Relaxed surfaces of Mn3Ir5 (Cmmm)

Miller indices refer to the conventional cell with roughly a = 7.5 Å, b = 7.7 Å, c = 3.8 Å. A slab's termination, or an adsorbate's site, needn't be the most stable one. Unless it was free, the lattice is the bulk crystal's, which may come from another functional.

A (221) slab (20 Ir and 12 Mn atoms, net moment 11.4 μB), relaxed in r2SCAN:
32
Lattice="5.3514 0 0 0.1819 9.3731 0 0 0 20.965" pbc="T T F"
Mn 0.18 6.225 7.111
Mn 1.573 8.607 7.134
Ir 0.079 1.532 7.247
Ir 2.741 1.534 7.24
Ir 1.485 3.876 7.25
Mn 4.126 3.85 7.158
Ir 2.866 6.228 7.234
Ir 4.215 8.569 7.264
Ir 2.674 0.006 9.415
Ir 4.098 2.332 9.424
Mn 1.403 2.351 9.365
Ir 0.099 4.683 9.414
Ir 2.776 4.704 9.38
Ir 1.446 7.042 9.384
Mn 4.124 7.018 9.396
Mn 5.528 9.37 9.375
Ir 1.254 0.829 11.541
Mn 3.948 0.81 11.6
Ir 2.678 3.155 11.55
Mn 5.357 3.163 11.59
Mn 1.41 5.516 11.569
Ir 4.087 5.492 11.581
Ir 2.758 7.83 11.585
Ir 5.434 7.851 11.551
Ir 2.61 1.626 13.725
Ir 5.272 1.629 13.718
Ir 1.318 3.965 13.701
Ir 2.668 6.305 13.731
Ir 4.048 8.658 13.715
Mn 3.96 3.927 13.831
Mn 1.408 8.684 13.807
Mn 5.353 6.309 13.854

A (221) slab with O added as an adsorbate (40 Ir, 24 Mn and 1 O atoms, net moment 23 μB), relaxed in r2SCAN with the first 32 atoms held:
65
Lattice="-10.7029 0 0 5.1695 -9.3731 0 0 0 20.965" pbc="T T F"
Mn -6.759 -5.523 5.908
Mn -1.408 -5.523 5.908
Mn -5.353 -3.148 5.861
Mn -0.002 -3.148 5.861
Mn -9.312 -0.767 5.884
Mn -3.96 -0.767 5.884
Ir -5.454 -7.841 5.997
Ir -2.792 -7.839 5.99
Ir -0.103 -7.841 5.997
Ir 2.559 -7.839 5.99
Ir -4.048 -5.497 6
Ir 1.303 -5.497 6
Ir -8.019 -3.145 5.984
Ir -2.668 -3.145 5.984
Ir -6.669 -0.805 6.014
Ir -1.318 -0.805 6.014
Mn -4.13 -7.023 8.115
Mn 1.221 -7.023 8.115
Ir -8.109 -4.669 8.13
Ir -2.758 -4.669 8.13
Mn -6.761 -2.355 8.146
Mn -1.41 -2.355 8.146
Ir -4.087 -2.331 8.134
Ir 1.264 -2.331 8.134
Mn -5.357 -0.003 8.125
Mn -0.005 -0.003 8.125
Ir -2.86 -9.367 8.165
Ir 2.492 -9.367 8.165
Ir -6.787 -7.041 8.174
Ir -1.436 -7.041 8.174
Ir -5.434 -4.69 8.164
Ir -0.082 -4.69 8.164
Mn -1.594 -8.562 10.346
Mn 3.759 -8.562 10.349
Ir -4.285 -8.543 10.283
Ir 1.063 -8.542 10.284
Mn -5.534 -6.209 10.336
Ir -2.829 -6.204 10.333
Ir 2.473 -6.197 10.311
Ir -6.798 -3.879 10.33
Mn -4.133 -3.854 10.316
Ir -1.459 -3.872 10.316
Mn 1.236 -3.862 10.323
Ir -8.129 -1.535 10.327
Ir -5.452 -1.524 10.299
Ir -2.782 -1.536 10.326
Ir -0.092 -1.548 10.337
Mn -0.175 -6.203 10.357
Ir -4.244 -5.404 12.447
Ir -0.275 -7.802 12.456
Ir -5.62 -7.743 12.458
Ir -2.936 -7.747 12.478
Ir 2.427 -7.742 12.463
Ir 1.186 -5.454 12.541
Ir -2.903 -3.057 12.459
Ir -8.177 -3.045 12.479
Mn -9.485 -0.68 12.549
Ir -6.847 -0.71 12.465
Ir -1.495 -0.723 12.466
Mn -6.94 -5.44 12.565
Mn -1.625 -5.443 12.62
Mn -5.532 -3.06 12.612
Mn -0.192 -3.034 12.613
Mn -4.124 -0.687 12.552
O -0.284 -4.609 13.658

A (221) slab with O added as an adsorbate (40 Ir, 24 Mn and 1 O atoms, net moment 23.3 μB), relaxed in r2SCAN with the first 32 atoms held:
65
Lattice="-10.7029 0 0 5.1695 -9.3731 0 0 0 20.965" pbc="T T F"
Mn -6.759 -5.523 5.908
Mn -1.408 -5.523 5.908
Mn -5.353 -3.148 5.861
Mn -0.002 -3.148 5.861
Mn -9.312 -0.767 5.884
Mn -3.96 -0.767 5.884
Ir -5.454 -7.841 5.997
Ir -2.792 -7.839 5.99
Ir -0.103 -7.841 5.997
Ir 2.559 -7.839 5.99
Ir -4.048 -5.497 6
Ir 1.303 -5.497 6
Ir -8.019 -3.145 5.984
Ir -2.668 -3.145 5.984
Ir -6.669 -0.805 6.014
Ir -1.318 -0.805 6.014
Mn -4.13 -7.023 8.115
Mn 1.221 -7.023 8.115
Ir -8.109 -4.669 8.13
Ir -2.758 -4.669 8.13
Mn -6.761 -2.355 8.146
Mn -1.41 -2.355 8.146
Ir -4.087 -2.331 8.134
Ir 1.264 -2.331 8.134
Mn -5.357 -0.003 8.125
Mn -0.005 -0.003 8.125
Ir -2.86 -9.367 8.165
Ir 2.492 -9.367 8.165
Ir -6.787 -7.041 8.174
Ir -1.436 -7.041 8.174
Ir -5.434 -4.69 8.164
Ir -0.082 -4.69 8.164
Ir 1.076 -8.558 10.313
Mn 3.767 -8.566 10.347
Ir -4.286 -8.544 10.277
Mn -5.533 -6.21 10.336
Ir -2.863 -6.219 10.295
Mn -0.181 -6.205 10.326
Ir 2.496 -6.222 10.295
Mn -4.131 -3.857 10.311
Ir -1.456 -3.88 10.327
Mn 1.229 -3.854 10.302
Ir -5.465 -1.516 10.28
Ir -2.785 -1.538 10.344
Ir -0.099 -1.523 10.298
Mn -1.59 -8.567 10.351
Ir -6.787 -3.88 10.35
Ir -8.121 -1.526 10.357
Ir -0.258 -7.701 12.435
Ir -4.224 -5.409 12.441
Ir 1.136 -5.419 12.441
Ir -5.607 -7.751 12.459
Ir -2.919 -7.773 12.457
Ir 2.441 -7.755 12.474
Ir -8.266 -3.111 12.466
Ir -2.826 -3.095 12.465
Ir -6.859 -0.698 12.539
Ir -1.471 -0.718 12.467
Mn -6.926 -5.46 12.587
Mn -1.585 -5.459 12.575
Mn -5.542 -3.096 12.632
Mn -0.189 -3.074 12.599
Mn -9.472 -0.705 12.552
Mn -4.085 -0.694 12.614
O -5.434 -1.501 13.687

A (221) slab with OH added as an adsorbate (1 H, 40 Ir, 24 Mn and 1 O atoms, net moment 23 μB), relaxed in r2SCAN with the first 32 atoms held:
66
Lattice="-10.7029 0 0 5.1695 -9.3731 0 0 0 20.965" pbc="T T F"
Mn -6.759 -5.523 5.908
Mn -1.408 -5.523 5.908
Mn -5.353 -3.148 5.861
Mn -0.002 -3.148 5.861
Mn -9.312 -0.767 5.884
Mn -3.96 -0.767 5.884
Ir -5.454 -7.841 5.997
Ir -2.792 -7.839 5.99
Ir -0.103 -7.841 5.997
Ir 2.559 -7.839 5.99
Ir -4.048 -5.497 6
Ir 1.303 -5.497 6
Ir -8.019 -3.145 5.984
Ir -2.668 -3.145 5.984
Ir -6.669 -0.805 6.014
Ir -1.318 -0.805 6.014
Mn -4.13 -7.023 8.115
Mn 1.221 -7.023 8.115
Ir -8.109 -4.669 8.13
Ir -2.758 -4.669 8.13
Mn -6.761 -2.355 8.146
Mn -1.41 -2.355 8.146
Ir -4.087 -2.331 8.134
Ir 1.264 -2.331 8.134
Mn -5.357 -0.003 8.125
Mn -0.005 -0.003 8.125
Ir -2.86 -9.367 8.165
Ir 2.492 -9.367 8.165
Ir -6.787 -7.041 8.174
Ir -1.436 -7.041 8.174
Ir -5.434 -4.69 8.164
Ir -0.082 -4.69 8.164
Mn -1.594 -8.56 10.348
Mn 3.757 -8.561 10.347
Ir -4.288 -8.541 10.281
Ir 1.064 -8.54 10.281
Mn -5.529 -6.202 10.343
Ir -2.887 -6.19 10.317
Mn -0.188 -6.207 10.334
Ir 2.517 -6.208 10.331
Ir -6.8 -3.874 10.331
Mn -4.119 -3.859 10.315
Ir -1.448 -3.876 10.331
Mn 1.221 -3.854 10.313
Ir -5.444 -1.55 10.344
Ir -8.135 -1.534 10.322
Ir -2.779 -1.532 10.324
Ir -0.103 -1.521 10.301
Ir 1.099 -5.398 12.447
Ir -5.628 -7.776 12.451
Ir -2.929 -7.758 12.465
Ir 2.408 -7.754 12.481
Ir -0.269 -7.742 12.457
Ir -4.169 -5.432 12.482
Ir -8.268 -3.051 12.453
Ir -2.846 -3.042 12.474
Ir -6.857 -0.713 12.468
Ir -1.496 -0.706 12.468
Mn -6.99 -5.452 12.595
Mn -1.585 -5.441 12.569
Mn -0.192 -3.057 12.61
Mn -5.539 -3.014 12.615
Mn -9.489 -0.683 12.556
Mn -4.136 -0.676 12.552
O -5.703 -4.577 13.896
H -5.576 -4.662 14.845

A (221) slab with OH added as an adsorbate (1 H, 40 Ir, 24 Mn and 1 O atoms, net moment 23.3 μB), relaxed in r2SCAN with the first 32 atoms held:
66
Lattice="-10.7029 0 0 5.1695 -9.3731 0 0 0 20.965" pbc="T T F"
Mn -6.759 -5.523 5.908
Mn -1.408 -5.523 5.908
Mn -5.353 -3.148 5.861
Mn -0.002 -3.148 5.861
Mn -9.312 -0.767 5.884
Mn -3.96 -0.767 5.884
Ir -5.454 -7.841 5.997
Ir -2.792 -7.839 5.99
Ir -0.103 -7.841 5.997
Ir 2.559 -7.839 5.99
Ir -4.048 -5.497 6
Ir 1.303 -5.497 6
Ir -8.019 -3.145 5.984
Ir -2.668 -3.145 5.984
Ir -6.669 -0.805 6.014
Ir -1.318 -0.805 6.014
Mn -4.13 -7.023 8.115
Mn 1.221 -7.023 8.115
Ir -8.109 -4.669 8.13
Ir -2.758 -4.669 8.13
Mn -6.761 -2.355 8.146
Mn -1.41 -2.355 8.146
Ir -4.087 -2.331 8.134
Ir 1.264 -2.331 8.134
Mn -5.357 -0.003 8.125
Mn -0.005 -0.003 8.125
Ir -2.86 -9.367 8.165
Ir 2.492 -9.367 8.165
Ir -6.787 -7.041 8.174
Ir -1.436 -7.041 8.174
Ir -5.434 -4.69 8.164
Ir -0.082 -4.69 8.164
Ir 1.076 -8.556 10.308
Mn 3.768 -8.564 10.349
Ir -4.287 -8.541 10.279
Mn -5.531 -6.209 10.339
Ir -2.858 -6.221 10.295
Mn -0.177 -6.206 10.328
Ir 2.497 -6.219 10.294
Mn -4.128 -3.859 10.312
Ir -1.452 -3.881 10.324
Mn 1.231 -3.852 10.302
Ir -8.119 -1.521 10.349
Ir -5.453 -1.525 10.312
Ir -2.774 -1.54 10.337
Ir -0.095 -1.524 10.297
Mn -1.591 -8.575 10.355
Ir -6.786 -3.878 10.351
Ir -0.26 -7.716 12.439
Ir 1.139 -5.419 12.444
Ir -2.916 -7.761 12.459
Ir -5.609 -7.749 12.466
Ir 2.445 -7.748 12.476
Ir -4.214 -5.417 12.45
Ir -8.252 -3.098 12.469
Ir -2.814 -3.103 12.46
Mn -9.478 -0.699 12.547
Ir -6.875 -0.719 12.52
Ir -1.464 -0.719 12.469
Mn -6.923 -5.458 12.584
Mn -1.572 -5.46 12.577
Mn -5.549 -3.105 12.633
Mn -0.179 -3.075 12.598
Mn -4.074 -0.677 12.577
O -5.351 -1.526 13.924
H -5.474 -1.433 14.873

A (221) slab (40 Ir and 24 Mn atoms, net moment 23.3 μB), relaxed in r2SCAN with the first 32 atoms held:
64
Lattice="-10.7029 0 0 5.1695 -9.3731 0 0 0 20.965" pbc="T T F"
Mn -6.759 -5.523 5.908
Mn -1.408 -5.523 5.908
Mn -5.353 -3.148 5.861
Mn -0.002 -3.148 5.861
Mn -9.312 -0.767 5.884
Mn -3.96 -0.767 5.884
Ir -5.454 -7.841 5.997
Ir -2.792 -7.839 5.99
Ir -0.103 -7.841 5.997
Ir 2.559 -7.839 5.99
Ir -4.048 -5.497 6
Ir 1.303 -5.497 6
Ir -8.019 -3.145 5.984
Ir -2.668 -3.145 5.984
Ir -6.669 -0.805 6.014
Ir -1.318 -0.805 6.014
Mn -4.13 -7.023 8.115
Mn 1.221 -7.023 8.115
Ir -8.109 -4.669 8.13
Ir -2.758 -4.669 8.13
Mn -6.761 -2.355 8.146
Mn -1.41 -2.355 8.146
Ir -4.087 -2.331 8.134
Ir 1.264 -2.331 8.134
Mn -5.357 -0.003 8.125
Mn -0.005 -0.003 8.125
Ir -2.86 -9.367 8.165
Ir 2.492 -9.367 8.165
Ir -6.787 -7.041 8.174
Ir -1.436 -7.041 8.174
Ir -5.434 -4.69 8.164
Ir -0.082 -4.69 8.164
Ir -4.278 -8.541 10.291
Ir 1.073 -8.541 10.29
Mn -5.531 -6.205 10.34
Ir -2.859 -6.216 10.3
Mn -0.179 -6.205 10.34
Ir 2.493 -6.214 10.299
Ir -6.798 -3.878 10.331
Mn -4.125 -3.854 10.316
Ir -1.446 -3.88 10.331
Mn 1.226 -3.852 10.313
Ir -8.128 -1.536 10.332
Ir -5.451 -1.522 10.304
Ir -2.777 -1.537 10.333
Ir -0.099 -1.522 10.304
Mn -1.585 -8.561 10.35
Mn 3.766 -8.56 10.351
Ir 1.138 -5.407 12.448
Ir -5.608 -7.742 12.467
Ir -2.919 -7.745 12.478
Ir -0.258 -7.743 12.465
Ir 2.433 -7.744 12.476
Ir -4.214 -5.406 12.451
Ir -8.216 -3.067 12.478
Ir -2.863 -3.067 12.479
Ir -6.835 -0.715 12.466
Ir -1.482 -0.716 12.466
Mn -6.922 -5.443 12.581
Mn -1.569 -5.445 12.582
Mn -5.53 -3.061 12.602
Mn -0.179 -3.062 12.602
Mn -9.475 -0.688 12.558
Mn -4.124 -0.688 12.557

A (221) slab with C added as an adsorbate (1 C, 40 Ir and 24 Mn atoms, net moment 23.7 μB), relaxed in r2SCAN with the first 32 atoms held:
65
Lattice="-10.7029 0 0 5.1695 -9.3731 0 0 0 20.965" pbc="T T F"
Mn -6.759 -5.523 5.908
Mn -1.408 -5.523 5.908
Mn -5.353 -3.148 5.861
Mn -0.002 -3.148 5.861
Mn -9.312 -0.767 5.884
Mn -3.96 -0.767 5.884
Ir -5.454 -7.841 5.997
Ir -2.792 -7.839 5.99
Ir -0.103 -7.841 5.997
Ir 2.559 -7.839 5.99
Ir -4.048 -5.497 6
Ir 1.303 -5.497 6
Ir -8.019 -3.145 5.984
Ir -2.668 -3.145 5.984
Ir -6.669 -0.805 6.014
Ir -1.318 -0.805 6.014
Mn -4.13 -7.023 8.115
Mn 1.221 -7.023 8.115
Ir -8.109 -4.669 8.13
Ir -2.758 -4.669 8.13
Mn -6.761 -2.355 8.146
Mn -1.41 -2.355 8.146
Ir -4.087 -2.331 8.134
Ir 1.264 -2.331 8.134
Mn -5.357 -0.003 8.125
Mn -0.005 -0.003 8.125
Ir -2.86 -9.367 8.165
Ir 2.492 -9.367 8.165
Ir -6.787 -7.041 8.174
Ir -1.436 -7.041 8.174
Ir -5.434 -4.69 8.164
Ir -0.082 -4.69 8.164
Mn -1.586 -8.562 10.349
Ir -4.294 -8.548 10.305
Ir 1.098 -8.546 10.3
Mn -5.526 -6.208 10.339
Ir -2.855 -6.214 10.296
Mn -0.175 -6.209 10.339
Ir 2.51 -6.221 10.311
Ir -6.793 -3.884 10.329
Ir -1.447 -3.88 10.328
Mn 1.23 -3.853 10.312
Mn -4.12 -3.848 10.315
Ir -8.127 -1.543 10.325
Ir -5.45 -1.529 10.304
Ir -2.777 -1.532 10.333
Ir -0.102 -1.509 10.315
Mn 3.763 -8.561 10.363
Ir -4.198 -5.392 12.45
Ir 1.108 -5.375 12.449
Ir -2.907 -7.741 12.474
Ir -0.277 -7.734 12.458
Ir 2.351 -7.708 12.544
Ir -8.214 -3.061 12.479
Ir -2.881 -3.094 12.48
Ir -1.472 -0.819 12.542
Mn -9.437 -0.713 12.54
Ir -6.833 -0.718 12.464
Mn -4.166 -0.717 12.521
Ir -5.531 -7.704 12.559
Mn -6.926 -5.391 12.558
Mn -1.577 -5.442 12.587
Mn -5.534 -3.061 12.603
Mn -0.173 -3.081 12.604
C 3.748 -8.549 13.544
